Relaxed point defects in HfNb2C2 (Immm)

Each is one defect in a periodic cell, named by the atoms that it adds and removes. Nearby atoms may have rearranged, and its site needn't be the most stable one. Unless it was free, the lattice is the bulk crystal's, which may come from another functional.

One interstitial He atom (C20HeHf10Nb20), relaxed in r2SCAN with the lattice free:
51
Lattice="0 -8.7495 -0.0005 -8.0691 -2.1871 4.9591 -8.0691 2.1871 -4.9591" pbc="T T T"
C -9.683 -6.595 -3.337
C -6.466 -6.577 -3.328
C -9.683 -2.192 -3.323
C -6.454 -2.209 -3.303
Nb -9.683 -4.394 -3.095
Nb -6.442 -4.389 -3.096
Nb -6.472 -0.023 -3.128
Nb -9.683 -0.019 -3.015
Nb -4.855 -6.584 -1.864
Nb -11.299 -6.572 -1.843
Nb -8.067 -6.572 -1.843
Nb -11.3 -2.215 -1.833
Nb -8.066 -2.215 -1.833
Nb -4.825 -2.201 -1.832
C -4.843 -0.015 -1.657
C -11.31 -4.395 -1.628
C -8.056 -4.395 -1.628
C -4.83 -4.396 -1.632
C -11.304 -0.019 -1.621
C -8.062 -0.019 -1.621
Hf -9.683 -8.755 0.016
Hf -16.114 -8.584 -0.007
Hf -3.252 -8.584 -0.007
Hf -16.114 -4.577 0.006
Hf -3.252 -4.577 0.006
Hf -12.917 -4.408 0.008
Hf -9.683 -4.406 -0.017
Hf -6.448 -4.408 0.008
He -1.614 -2.204 -0.001
Hf -12.917 -0.003 -0.008
Hf -6.449 -0.003 -0.008
C -11.31 -8.766 1.627
C -8.056 -8.766 1.627
C -4.831 -8.765 1.631
C -11.304 -4.393 1.62
C -8.062 -4.393 1.62
C -4.843 -4.396 1.656
Nb -11.299 -6.589 1.843
Nb -8.067 -6.589 1.843
Nb -11.3 -2.196 1.833
Nb -8.065 -2.196 1.833
Nb -4.825 -2.21 1.831
Nb -4.855 -6.576 1.863
Nb -9.683 -4.391 3.014
Nb -9.683 -8.766 3.094
Nb -6.442 -8.771 3.095
Nb -6.472 -4.388 3.127
C -9.683 -6.565 3.336
C -6.466 -6.583 3.327
C -9.683 -2.219 3.323
C -6.454 -2.202 3.303

One interstitial B atom (BC30Hf15Nb30), relaxed in r2SCAN with the lattice free:
76
Lattice="0 0 9.8539 -8.0533 -6.5745 -4.927 8.0533 -6.5745 4.927" pbc="T T T"
C -6.434 -6.577 -3.296
Nb -4.847 -6.577 -1.818
C -4.831 -8.775 -1.636
C -4.831 -4.378 -1.636
Hf -3.218 -8.795 -0.008
Hf -3.218 -4.359 -0.008
C -4.831 -8.775 1.621
C -1.607 -8.764 1.618
C 1.618 -8.775 1.621
C -4.831 -4.378 1.621
C -1.607 -4.39 1.618
C 1.618 -4.378 1.621
Nb 1.61 -10.97 1.819
Nb -1.607 -10.947 1.809
Nb -4.847 -6.577 1.803
Nb -1.607 -6.577 1.8
Nb 1.634 -6.577 1.803
Nb -1.606 -2.207 1.809
Nb 1.61 -2.183 1.819
Nb 3.23 -8.758 3.093
Nb -3.224 -8.745 3.079
Nb 0.011 -8.745 3.079
Nb -3.224 -4.409 3.079
Nb 0.011 -4.409 3.079
Nb 3.23 -4.396 3.093
C 0.002 -10.933 3.278
C -6.434 -6.577 3.281
C -3.22 -6.577 3.28
C 0.007 -6.577 3.28
C 3.221 -6.577 3.281
C 0.002 -2.221 3.278
Hf -1.607 -10.891 4.919
Hf 1.619 -10.918 4.919
Hf -8.046 -6.577 4.919
Hf -4.816 -6.577 4.919
Hf -1.607 -6.577 4.919
Hf 1.603 -6.577 4.919
Hf 4.833 -6.577 4.919
Hf -1.606 -2.263 4.919
Hf 1.619 -2.235 4.919
C 0.002 -10.933 6.561
C -3.22 -6.577 6.558
C 0.007 -6.577 6.558
C 3.221 -6.577 6.558
C 6.447 -6.577 6.576
C 0.002 -2.221 6.561
Nb 3.23 -8.758 6.745
Nb 3.23 -4.396 6.745
Nb -3.224 -8.745 6.759
Nb 0.011 -8.745 6.759
Nb -3.224 -4.409 6.759
Nb 0.011 -4.409 6.759
Nb 1.61 -10.97 8.02
Nb -1.607 -10.947 8.03
Nb -1.607 -6.577 8.039
Nb 1.634 -6.577 8.036
Nb -1.606 -2.207 8.03
Nb 1.61 -2.183 8.02
Nb 4.89 -6.577 8.102
Nb 8.004 -6.577 8.102
C -1.607 -8.764 8.22
C 1.618 -8.775 8.218
C 4.839 -8.796 8.205
C -1.607 -4.39 8.22
C 1.618 -4.378 8.218
C 4.839 -4.358 8.205
Hf 0.005 -8.795 9.846
Hf 3.221 -8.81 9.846
B 6.447 -6.577 9.846
Hf 0.005 -4.359 9.846
Hf 3.221 -4.344 9.846
C 4.839 -8.796 11.488
C 4.839 -4.358 11.488
Nb 4.89 -6.577 11.59
Nb 8.004 -6.577 11.59
C 6.447 -6.577 13.117

One interstitial F atom (C30FHf15Nb30), relaxed in r2SCAN with the lattice free:
76
Lattice="0 0 9.8921 -8.0633 -6.5546 -4.946 8.0633 -6.5546 4.946" pbc="T T T"
C -6.47 -6.568 -3.314
Nb -4.82 -6.568 -1.89
C -4.866 -8.741 -1.638
C -4.866 -4.395 -1.638
Hf -3.246 -8.793 -0.008
Hf -0.022 -8.746 -0.008
F -6.47 -6.568 -0.008
Hf -0.022 -4.39 -0.008
Hf -3.246 -4.343 -0.008
Hf -0.015 -0.014 -0.008
C -4.866 -8.741 1.623
C -1.637 -8.749 1.624
C 1.594 -8.749 1.623
C -4.866 -4.395 1.623
C -1.637 -4.388 1.624
C 1.594 -4.388 1.623
Nb -1.632 -10.927 1.828
Nb 1.594 -10.927 1.826
Nb -1.63 -6.568 1.829
Nb 1.594 -6.568 1.822
Nb -1.632 -2.209 1.828
Nb 1.594 -2.209 1.826
Nb -4.82 -6.568 1.875
Nb -3.244 -8.764 3.102
Nb -0.019 -8.746 3.103
Nb 3.207 -8.746 3.103
Nb -3.244 -4.373 3.102
Nb -0.019 -4.39 3.103
Nb 3.207 -4.39 3.103
C -0.01 -10.95 3.308
C -6.47 -6.568 3.299
C -3.243 -6.568 3.315
C -0.02 -6.568 3.299
C 3.207 -6.568 3.299
C -0.01 -2.187 3.308
Hf -1.63 -10.898 4.938
Hf 1.594 -10.74 4.938
Hf -4.861 -6.568 4.938
Hf -1.644 -6.568 4.938
Hf 1.594 -6.568 4.938
Hf 4.831 -6.568 4.938
Hf 1.594 -2.397 4.938
Hf -1.63 -2.239 4.938
C -0.01 -10.95 6.569
C -3.243 -6.568 6.562
C -0.02 -6.568 6.578
C 3.207 -6.568 6.578
C 6.43 -6.568 6.562
C -0.01 -2.187 6.569
Nb -3.244 -8.764 6.774
Nb -0.019 -8.746 6.773
Nb 3.207 -8.746 6.773
Nb -3.244 -4.373 6.774
Nb -0.019 -4.39 6.773
Nb 3.207 -4.39 6.773
Nb -1.632 -10.927 8.048
Nb -1.63 -6.568 8.047
Nb 4.817 -6.568 8.047
Nb 8.007 -6.568 8.002
Nb -1.632 -2.209 8.048
Nb 1.594 -10.927 8.051
Nb 1.594 -6.568 8.055
Nb 1.594 -2.209 8.051
C -1.637 -8.749 8.253
C 1.594 -8.749 8.253
C 4.824 -8.749 8.253
C -1.637 -4.388 8.253
C 1.594 -4.388 8.253
C 4.824 -4.388 8.253
Hf 3.21 -8.746 9.884
Hf 3.21 -4.39 9.884
C 4.824 -8.749 11.516
C 4.824 -4.388 11.516
Nb 4.817 -6.568 11.722
Nb 8.007 -6.568 11.767
C 6.43 -6.568 13.207

One interstitial N atom (C30Hf15NNb30), relaxed in r2SCAN with the lattice free:
76
Lattice="0 0 9.8464 -8.051 -6.563 -4.9232 8.051 -6.563 4.9232" pbc="T T T"
C -6.435 -6.565 -3.293
Nb -4.841 -6.565 -1.824
C -4.826 -8.756 -1.638
C -4.826 -4.375 -1.638
Hf -3.216 -8.776 -0.008
Hf -3.216 -4.354 -0.008
C -4.826 -8.756 1.623
C 1.614 -8.756 1.623
C -1.606 -8.749 1.618
C -4.826 -4.375 1.623
C -1.606 -4.382 1.618
C 1.614 -4.375 1.623
Nb 1.604 -10.952 1.822
Nb -1.606 -10.926 1.808
Nb -4.841 -6.565 1.809
Nb -1.606 -6.565 1.804
Nb 1.629 -6.565 1.809
Nb -1.606 -2.204 1.808
Nb 1.604 -2.179 1.822
Nb -3.219 -8.74 3.085
Nb 0.007 -8.74 3.085
Nb 3.235 -8.742 3.086
Nb -3.219 -4.391 3.085
Nb 0.007 -4.391 3.085
Nb 3.235 -4.389 3.086
C -0.003 -10.931 3.292
C -6.435 -6.565 3.278
C -3.223 -6.565 3.279
C 0.011 -6.565 3.279
C 3.223 -6.565 3.278
C -0.003 -2.2 3.292
Hf -1.606 -10.964 4.916
Hf 1.628 -10.871 4.916
Hf -4.826 -6.565 4.916
Hf -1.606 -6.565 4.916
Hf 1.614 -6.565 4.916
Hf 4.835 -6.565 4.916
Hf 1.628 -2.26 4.916
Hf -1.606 -2.167 4.916
C -0.003 -10.931 6.539
C -0.003 -2.2 6.539
C -3.223 -6.565 6.553
C 0.011 -6.565 6.553
C 3.223 -6.565 6.553
C 6.445 -6.565 6.567
Nb -3.219 -8.74 6.747
Nb 0.007 -8.74 6.747
Nb 3.235 -8.742 6.745
Nb -3.219 -4.391 6.747
Nb 0.007 -4.391 6.747
Nb 3.235 -4.389 6.745
Nb 1.604 -10.952 8.01
Nb -1.606 -10.926 8.024
Nb -1.606 -6.565 8.027
Nb 1.629 -6.565 8.022
Nb -1.606 -2.204 8.024
Nb 1.604 -2.179 8.01
Nb 4.882 -6.565 8.083
Nb 8.008 -6.565 8.083
C 1.614 -8.756 8.208
C 4.842 -8.763 8.215
C -1.606 -8.749 8.213
C -1.606 -4.382 8.213
C 1.614 -4.375 8.208
C 4.842 -4.368 8.215
Hf 0.004 -8.776 9.839
Hf 3.211 -8.823 9.839
N 6.445 -6.565 9.839
Hf 0.004 -4.354 9.839
Hf 3.211 -4.308 9.839
Hf 0.004 -0.002 9.839
C 4.842 -8.763 11.463
C 4.842 -4.368 11.463
Nb 4.882 -6.565 11.595
Nb 8.008 -6.565 11.595
C 6.445 -6.565 13.111

One interstitial O atom (C30Hf15Nb30O), relaxed in r2SCAN with the lattice free:
76
Lattice="0 0 9.8621 -8.055 -6.5573 -4.931 8.055 -6.5573 4.931" pbc="T T T"
C -6.44 -6.56 -3.308
Nb -4.835 -6.56 -1.834
C -4.83 -8.745 -1.64
C -4.83 -4.374 -1.64
Hf -3.218 -8.753 -0.008
Hf -3.218 -4.366 -0.008
C -4.83 -8.745 1.625
C -1.607 -8.741 1.62
C 1.616 -8.745 1.625
C -4.83 -4.374 1.625
C -1.607 -4.378 1.62
C 1.616 -4.374 1.625
Nb -1.607 -10.918 1.814
Nb 1.608 -10.934 1.826
Nb -4.835 -6.56 1.818
Nb -1.607 -6.56 1.813
Nb 1.622 -6.56 1.818
Nb -1.607 -2.201 1.814
Nb 1.608 -2.185 1.826
Nb -3.218 -8.737 3.094
Nb 0.005 -8.737 3.094
Nb 3.234 -8.742 3.09
Nb -3.218 -4.382 3.094
Nb 0.005 -4.382 3.094
Nb 3.234 -4.377 3.09
Nb -0.004 -0.002 3.11
C -0.003 -10.932 3.3
C -6.44 -6.56 3.293
C -3.223 -6.56 3.287
C 0.009 -6.56 3.287
C 3.226 -6.56 3.293
C -0.003 -2.187 3.3
Hf -1.607 -10.917 4.923
Hf 1.624 -10.87 4.923
Hf -4.836 -6.56 4.923
Hf -1.607 -6.56 4.923
Hf 1.622 -6.56 4.923
Hf 4.84 -6.56 4.923
Hf -1.607 -2.203 4.923
Hf 1.624 -2.25 4.923
C -0.003 -10.932 6.547
C -0.003 -2.187 6.547
C -3.223 -6.56 6.56
C 0.009 -6.56 6.56
C 3.226 -6.56 6.554
C 6.448 -6.56 6.568
Nb -0.004 -0.002 6.737
Nb -3.218 -8.737 6.753
Nb 0.005 -8.737 6.753
Nb 3.234 -8.742 6.757
Nb -3.218 -4.382 6.753
Nb 0.005 -4.382 6.753
Nb 3.234 -4.377 6.757
Nb -1.607 -10.918 8.033
Nb 1.608 -10.934 8.021
Nb -1.607 -6.56 8.033
Nb 1.622 -6.56 8.028
Nb 4.845 -6.56 8.041
Nb -1.607 -2.201 8.033
Nb 1.608 -2.185 8.021
C -1.607 -8.741 8.226
C 1.616 -8.745 8.222
C 4.844 -8.744 8.231
C -1.607 -4.378 8.226
C 1.616 -4.374 8.222
C 4.844 -4.375 8.231
Hf 0.005 -8.753 9.854
Hf 3.217 -8.807 9.854
O 6.448 -6.56 9.854
Hf 0.005 -4.366 9.854
Hf 3.217 -4.312 9.854
Hf 0.002 -0.002 9.854
C 4.844 -8.744 11.478
C 4.844 -4.375 11.478
Nb 4.845 -6.56 11.668
C 6.448 -6.56 13.141

One interstitial H atom (C30HHf15Nb30), relaxed in r2SCAN with the lattice free:
76
Lattice="0 0 9.8721 -8.0535 -6.5508 -4.936 8.0535 -6.5508 4.936" pbc="T T T"
C -6.447 -6.554 -3.308
Nb -4.837 -6.556 -1.835
C -4.838 -8.739 -1.636
C -4.834 -4.373 -1.636
Hf -3.229 -8.739 -0.004
Hf -3.226 -4.379 -0.004
C -4.837 -8.739 1.628
C -1.615 -8.739 1.63
C 1.61 -8.739 1.63
C -4.834 -4.373 1.628
C -1.611 -4.374 1.628
C 1.606 -4.374 1.628
Nb -1.613 -10.92 1.825
Nb 1.609 -10.92 1.825
Nb -4.837 -6.556 1.827
Nb -1.613 -6.558 1.825
Nb 1.609 -6.558 1.825
Nb -1.617 -2.188 1.821
Nb 1.612 -2.188 1.821
Nb -3.227 -8.739 3.106
Nb -0.002 -8.739 3.105
Nb 3.222 -8.739 3.106
Nb -3.222 -4.372 3.101
Nb -0.002 -4.373 3.105
Nb 3.217 -4.372 3.101
Nb -0.002 -0.003 3.105
C -0.002 -10.922 3.3
C -6.447 -6.553 3.3
C -3.224 -6.555 3.3
C -0.002 -6.556 3.3
C 3.22 -6.555 3.3
C -0.002 -2.188 3.296
Hf -1.613 -10.923 4.932
Hf 1.609 -10.923 4.932
Hf -1.613 -6.555 4.932
Hf 1.609 -6.555 4.932
Hf -4.832 -6.549 4.932
Hf 4.827 -6.549 4.932
Hf -1.61 -2.188 4.933
Hf 1.606 -2.188 4.933
C -0.002 -10.922 6.565
C -3.224 -6.554 6.564
C -0.002 -6.556 6.565
C 3.22 -6.554 6.564
C 6.442 -6.554 6.564
C -0.002 -2.188 6.57
Nb -3.226 -8.739 6.758
Nb -0.002 -8.739 6.76
Nb 3.221 -8.739 6.758
Nb -3.221 -4.371 6.763
Nb -0.002 -4.374 6.759
Nb 3.216 -4.371 6.763
Nb -0.002 -0.003 6.759
Nb -1.613 -10.92 8.039
Nb 1.609 -10.92 8.039
Nb -1.613 -6.558 8.039
Nb 1.609 -6.558 8.039
Nb 4.832 -6.556 8.037
Nb -1.616 -2.188 8.045
Nb 1.611 -2.188 8.045
C -1.615 -8.739 8.235
C 1.61 -8.739 8.235
C 4.833 -8.739 8.236
C -1.611 -4.374 8.236
C 1.606 -4.374 8.236
C 4.829 -4.373 8.236
H -0.002 -2.188 9.841
Hf -0.002 -13.063 9.868
Hf -0.002 -8.739 9.868
Hf 3.224 -8.739 9.868
Hf -0.002 -4.416 9.868
Hf 3.221 -4.379 9.868
C 4.832 -8.739 11.5
C 4.829 -4.373 11.5
Nb 4.832 -6.556 11.699
C 6.442 -6.553 13.172
